Relaxed structures: In0.5Ga0.5As0.3125Sb0.6875/Al0.8125Ga0.1875Sb on GaSb(001)

Each layer is strained to the substrate's lattice, and an alloy is one quasirandom cell.

A superlattice of the two layers (Al19As9Ga19In10Sb39), relaxed in r2SCAN:
96
Lattice="8.6394 0 0 0 8.6394 0 0 0 37.3249" pbc="T T T"
Ga 0.02 4.318 0.712
Ga 4.306 4.342 0.759
In 0.097 0.022 0.876
Ga 4.21 8.629 0.904
Sb 6.506 4.379 2.238
Sb 2.143 4.319 2.291
As 2.242 0.035 2.447
Sb 6.39 8.593 2.417
Ga 2.113 6.546 3.775
Ga 2.188 2.134 3.872
Ga 6.563 6.427 3.884
In 6.449 2.231 4.03
As 0.052 6.472 5.201
As 0.156 2.173 5.322
Sb 4.295 6.384 5.308
As 4.156 2.283 5.427
In 0.068 8.607 6.779
In 4.274 0.071 6.869
Ga 4.162 4.279 6.922
In 0.13 4.356 6.853
Sb 6.376 4.297 8.385
Sb 6.512 0.023 8.492
As 2.244 4.404 8.495
Sb 2.148 8.537 8.633
In 2.196 2.288 10.094
Ga 2.203 6.328 10.083
In 6.44 2.187 10.219
In 6.431 6.453 10.171
Sb 0.126 6.358 11.716
Sb 0.041 2.264 11.834
Sb 4.182 6.466 11.852
Sb 4.269 2.146 11.981
Ga 0.047 4.339 13.399
Ga 4.286 4.35 13.442
In 0.152 8.608 13.404
Ga 4.153 8.588 13.501
Sb 6.509 4.407 14.891
Sb 6.417 8.536 14.908
Sb 2.146 4.311 15.008
As 2.213 0.005 15.081
Ga 2.176 2.086 16.533
In 6.476 2.154 16.548
Ga 6.579 6.471 16.515
Ga 2.09 6.555 16.462
As 0.027 6.499 17.914
Sb 4.32 6.473 17.942
As 0.108 2.131 17.977
As 4.226 2.15 18.002
Al 0.04 4.321 19.258
Al 0.023 8.628 19.303
Al 4.307 0.089 19.397
Ga 4.281 4.232 19.39
Sb 6.506 4.296 20.848
Sb 6.507 0.013 20.893
Sb 2.13 4.312 20.919
Sb 2.141 8.636 20.929
Ga 6.48 6.462 22.415
Al 2.137 2.158 22.483
Al 6.507 2.167 22.465
Al 2.16 6.472 22.472
Sb 4.327 2.167 24.015
Sb 4.34 6.469 24.009
Sb 8.62 6.474 24.009
Sb 8.636 2.16 24.058
Ga 4.326 4.32 25.577
Al 8.633 4.329 25.594
Al 4.329 8.637 25.579
Al 8.631 8.626 25.595
Sb 2.169 4.325 27.142
Sb 6.469 4.322 27.15
Sb 2.164 8.633 27.152
Sb 6.475 8.637 27.162
Al 2.161 2.166 28.717
Al 6.475 2.165 28.717
Al 2.163 6.474 28.724
Al 6.474 6.476 28.722
Sb 4.323 2.166 30.287
Sb 8.632 2.17 30.289
Sb 4.321 6.478 30.289
Sb 8.635 6.475 30.291
Al 4.322 0 31.85
Ga 4.329 4.324 31.839
Al 8.633 0.004 31.853
Al 8.621 4.323 31.874
Sb 2.162 0.012 33.405
Sb 6.472 -0.001 33.427
Sb 2.185 4.319 33.387
Sb 6.443 4.334 33.448
Al 2.175 6.478 34.942
Al 2.193 2.174 34.968
Al 6.438 2.151 35.004
Ga 6.448 6.502 35.011
Sb 0.011 2.217 36.47
Sb 0.017 6.441 36.485
Sb 4.298 2.131 36.615
Sb 4.283 6.52 36.576
